Relaxed structures from a DFT study of interstitial O in amorphous In-Ga-Zn oxide (In:Ga:Zn = 3:1:1)

They can include metastable forms and reference structures, such as a clean host or a free molecule. Learned potentials proposed many of the starting structures, and made any amorphous part.

A periodic cell (Ga14In42O99Zn14, charge -2), relaxed in HSE06:
169
Lattice="12.9744 0 0 0 12.9744 0 0 0 12.9744" pbc="T T T"
Ga 12.045 4.24 0.005
O 3.072 7.843 0.063
O 1.554 0.74 0.304
In 3.33 1.902 0.489
O 5.182 3.066 0.531
O 10.225 4.271 0.547
In 1.307 6.786 0.521
O 4.477 0.234 0.575
O 8.085 1.653 0.585
O 11.931 2.399 0.655
In 10.447 11.71 0.759
O 0.314 5.023 1.099
O 12.346 10.697 1.086
O 7.366 5.074 1.165
In 9.958 2.248 1.301
In 1.006 12.042 1.295
Zn 4.823 4.815 1.446
O 2.437 10.633 1.375
Zn 9.237 5.645 1.528
O 6.006 7.428 1.45
In 6.34 9.572 1.52
O 11.44 7.359 1.614
Zn 4.039 7.495 1.739
In 7.006 3.037 1.784
O 3.192 5.699 2.074
O 10.274 0.257 2.223
O 9.543 10.411 2.18
O 6.833 11.598 2.165
O 2.793 2.349 2.423
O 1.062 7.686 2.398
In 5.298 12.88 2.377
In 12.496 9.054 2.468
Zn 12.263 5.821 2.613
O 4.36 9.229 2.65
O 8.876 3.038 2.892
Zn 6.82 6.14 2.927
O 6.05 1.601 3.097
O 5.836 4.238 3.139
O 8.813 6.687 3.089
In 2.356 4.155 3.247
Ga 3.042 10.449 3.18
In 8.637 12.038 3.222
O 0.464 12.865 3.158
O 3.545 12.297 3.354
O 7.043 9.22 3.513
In 9.163 8.832 3.615
Zn 11.579 0.459 3.697
O 1.203 10.12 3.795
In 2.14 0.968 3.908
O 11.145 4.824 3.863
O 0.774 5.236 3.994
Zn 1.608 6.963 4.098
O 11.292 8.722 4.103
Ga 5.287 2.761 4.32
Zn 5.17 8.564 4.351
O 5.994 6.745 4.647
O 8.515 0.489 4.753
O 1.364 2.731 4.792
O 3.872 4.019 4.802
O 11.224 1.981 4.905
In 9.055 2.527 4.87
In 9.75 5.954 4.858
O 3.302 7.477 4.895
O 8.959 10.67 4.86
Ga 0.362 11.415 4.881
In 12.507 3.762 5.033
O 11.589 11.948 4.974
O 3.946 1.432 5.101
O 3.73 10.284 5.091
Zn 7.091 10.386 5.169
Zn 4.222 12.436 5.337
O 8.996 7.807 5.533
O 1.65 12.545 5.59
O 6.608 2.594 5.694
In 4.343 5.842 5.652
O 8.589 4.47 5.766
O 6.03 11.881 5.806
In 2.186 9.093 5.865
O 0.767 7.481 5.967
In 11.792 8.317 6.041
O 6.131 9.025 6.267
O 0.376 10.127 6.344
In 2.897 2.856 6.384
In 7.218 7.275 6.381
In 10.152 11.362 6.426
In 7.345 0.479 6.514
O 11.127 6.375 6.481
Ga 7.038 4.062 6.724
O 2.633 5.111 6.92
In 11.378 1.467 7.043
O 9.262 1.898 7.067
O 12.345 3.341 7.056
O 5.947 5.6 7.072
In 4.902 10.372 7.182
Zn 1.016 6.109 7.306
O 8.408 11.835 7.445
Ga 2.068 12.716 7.37
O 10.896 9.621 7.453
O 3.855 12.211 7.456
O 1.837 1.525 7.596
O 3.255 9.181 7.635
O 4.4 3.392 7.809
O 11.453 12.48 7.805
O 8.123 6.713 8.205
O 6.387 0.863 8.341
In 10.168 6.294 8.296
In 12.768 10.427 8.333
O 7.232 3.629 8.509
Ga 3.395 4.821 8.664
O 12.871 5.747 8.79
O 1.393 11.69 8.759
Ga 5.58 2.494 9.03
In 9.176 2.622 9.069
In 12.356 3.767 9.133
Ga 2.59 8.466 9.145
O 5.838 10.698 9.117
O 11.369 1.888 9.213
O 3.017 6.659 9.175
O 10.283 4.511 9.329
O 0.761 8.692 9.268
Zn 10.109 9.335 9.327
In 4.842 12.659 9.336
Zn 2.289 1.939 9.447
O 1.882 3.863 9.41
In 6.641 5.716 9.357
In 7.78 11.824 9.404
O 4.091 1.516 9.742
O 10.867 7.639 9.68
O 9.009 0.459 9.932
O 4.73 4.855 10.02
O 11.531 10.74 10.009
In 11.015 12.863 9.969
O 8.465 9.961 10.116
In 12.805 7.047 10.387
O 1.047 0.825 10.479
Ga 1.83 12.154 10.539
O 5.879 7.392 10.618
O 3.584 8.933 10.633
O 6.186 2.674 10.841
In 5.844 9.414 10.839
O 3.596 11.851 10.851
O 6.502 12.659 10.944
O 9.189 2.817 11.134
O 7.609 5.369 11.095
Ga 1.712 4.218 11.219
In 3.862 6.758 11.201
O 12.97 3.484 11.386
In 9.532 4.864 11.496
O 1.703 6.008 11.524
In 7.715 1.357 11.568
Ga 5.028 3.821 11.728
O 11.55 5.806 11.809
O 1.25 10.929 11.799
In 12.337 10.118 11.869
O 3.098 3.317 11.959
Ga 8.795 9.911 11.976
O 11.665 12.679 12.019
In 12.929 1.391 12.151
Zn 5.121 12.154 12.18
O 12.897 8.094 12.252
O 10.481 9.215 12.321
O 8.945 11.661 12.399
O 4.972 5.551 12.543
In 3.008 9.89 12.475
In 6.985 6.651 12.644
O 7.325 8.988 12.555
O 5.082 10.251 12.685
O 9.205 6.718 12.784
Ga 10.931 7.421 12.807

A periodic cell (Ga14In42O98Zn14), relaxed in r2SCAN:
168
Lattice="12.9744 0 0 0 12.9744 0 0 0 12.9744" pbc="T T T"
Ga 12 4.261 0.05
O 9.059 6.67 0.021
O 3.039 7.814 0.08
O 1.599 0.772 0.294
In 3.343 1.965 0.541
In 1.162 6.868 0.476
O 4.635 0.389 0.604
O 5.181 3.199 0.641
O 10.126 4.249 0.603
O 8.048 1.562 0.66
O 11.926 2.438 0.699
In 10.46 11.741 0.778
O 0.336 5.022 1.094
O 12.341 10.68 1.118
In 0.984 12.06 1.248
In 9.946 2.224 1.332
O 5.945 7.5 1.347
Zn 5.034 5.083 1.387
O 2.439 10.658 1.407
In 6.286 9.638 1.52
Zn 9.019 5.458 1.647
O 11.63 7.354 1.602
In 6.968 2.924 1.816
O 7.003 5.028 1.797
Zn 3.898 7.558 1.817
O 9.498 10.455 2.157
O 10.282 0.283 2.256
O 3.484 5.689 2.311
O 1.285 7.738 2.402
O 6.769 11.598 2.351
O 2.794 2.294 2.496
In 12.64 9.06 2.513
In 5.267 12.932 2.461
Zn 12.255 5.753 2.623
O 4.36 9.242 2.714
O 8.824 3.045 2.923
Zn 6.922 6.803 2.962
O 8.924 6.747 3.065
O 5.872 1.782 3.188
Ga 3.015 10.462 3.202
O 0.43 12.846 3.152
In 2.455 4.141 3.274
In 8.66 12.071 3.253
O 7.089 9.042 3.437
O 3.513 12.321 3.401
In 9.265 8.881 3.611
Zn 11.592 0.472 3.714
O 1.192 10.118 3.836
O 11.131 4.774 3.856
In 2.068 0.939 3.959
O 0.801 5.216 3.952
Zn 1.625 6.936 4.126
O 11.357 8.741 4.108
Zn 5.032 8.53 4.453
O 8.46 0.524 4.747
Ga 5.18 2.437 4.729
O 4.116 3.963 4.729
O 6 6.703 4.666
O 1.413 2.763 4.846
O 11.263 1.978 4.929
In 9.112 2.525 4.918
In 9.754 5.947 4.863
O 8.909 10.658 4.861
Ga 0.299 11.387 4.918
O 3.312 7.456 4.968
Zn 7.021 10.342 5.041
O 11.53 11.941 4.975
In 12.526 3.788 5.071
O 3.686 10.277 5.112
O 3.835 1.317 5.328
Zn 4.152 12.312 5.394
O 9.032 7.817 5.54
O 1.575 12.529 5.635
In 4.356 5.797 5.695
O 6.642 2.526 5.838
O 8.574 4.461 5.78
O 6.018 11.85 5.785
In 2.143 9.08 5.907
O 0.767 7.433 5.974
In 11.781 8.286 6.069
O 6.1 8.999 6.212
In 7.248 7.276 6.402
O 0.317 10.096 6.366
In 10.129 11.32 6.446
In 2.77 2.85 6.507
O 11.154 6.307 6.469
In 7.367 0.435 6.563
Ga 7.068 4.062 6.795
O 2.608 5.052 6.892
In 11.433 1.425 7.078
O 9.29 1.861 7.087
O 12.384 3.325 7.091
O 5.959 5.592 7.115
In 4.92 10.35 7.211
Zn 1.008 6.097 7.349
Ga 2.027 12.68 7.419
O 10.851 9.575 7.484
O 8.395 11.791 7.466
O 3.82 12.18 7.489
O 3.258 9.172 7.648
O 1.727 1.48 7.681
O 4.394 3.373 7.808
O 11.466 12.423 7.839
O 8.151 6.687 8.223
In 10.21 6.242 8.307
O 6.386 0.838 8.396
In 12.711 10.434 8.365
O 7.233 3.613 8.579
Ga 3.397 4.811 8.676
O 12.811 5.745 8.795
O 1.383 11.64 8.813
Ga 5.576 2.486 9.077
In 9.181 2.567 9.116
O 2.989 6.645 9.134
Ga 2.55 8.466 9.14
O 5.819 10.709 9.117
O 11.367 1.858 9.248
In 12.37 3.738 9.174
O 0.721 8.672 9.234
Zn 10.049 9.294 9.325
O 1.872 3.857 9.425
O 10.272 4.471 9.388
In 6.644 5.721 9.377
In 7.757 11.823 9.421
In 4.804 12.656 9.365
Zn 2.256 1.922 9.511
O 10.806 7.612 9.727
O 4.066 1.53 9.775
O 8.997 0.451 9.95
O 4.732 4.849 10.019
In 11.013 12.842 10.025
O 8.436 9.952 10.123
O 11.469 10.716 10.062
In 12.759 7.062 10.396
O 0.984 0.819 10.491
O 5.882 7.447 10.594
O 3.544 8.934 10.638
Ga 1.791 12.155 10.581
O 6.169 2.648 10.911
In 5.8 9.485 10.851
O 3.562 11.853 10.901
O 6.466 12.602 10.987
O 9.171 2.767 11.212
Ga 1.703 4.238 11.243
O 7.578 5.374 11.169
In 3.822 6.777 11.192
O 12.946 3.521 11.411
In 9.504 4.824 11.512
O 1.663 6.034 11.502
In 7.699 1.278 11.616
Ga 5.039 3.85 11.753
O 11.455 5.837 11.899
In 12.289 10.112 11.912
O 1.207 10.969 11.878
O 3.115 3.372 11.994
Ga 8.794 9.967 11.972
O 11.678 12.685 12.093
In 12.927 1.428 12.187
O 12.922 8.138 12.21
Zn 5.045 12.178 12.23
O 10.422 9.166 12.38
O 8.959 11.721 12.382
O 5.034 5.614 12.48
In 6.953 6.859 12.525
O 7.297 9.078 12.539
In 2.952 9.869 12.494
O 5.024 10.277 12.735
Ga 10.787 7.392 12.923
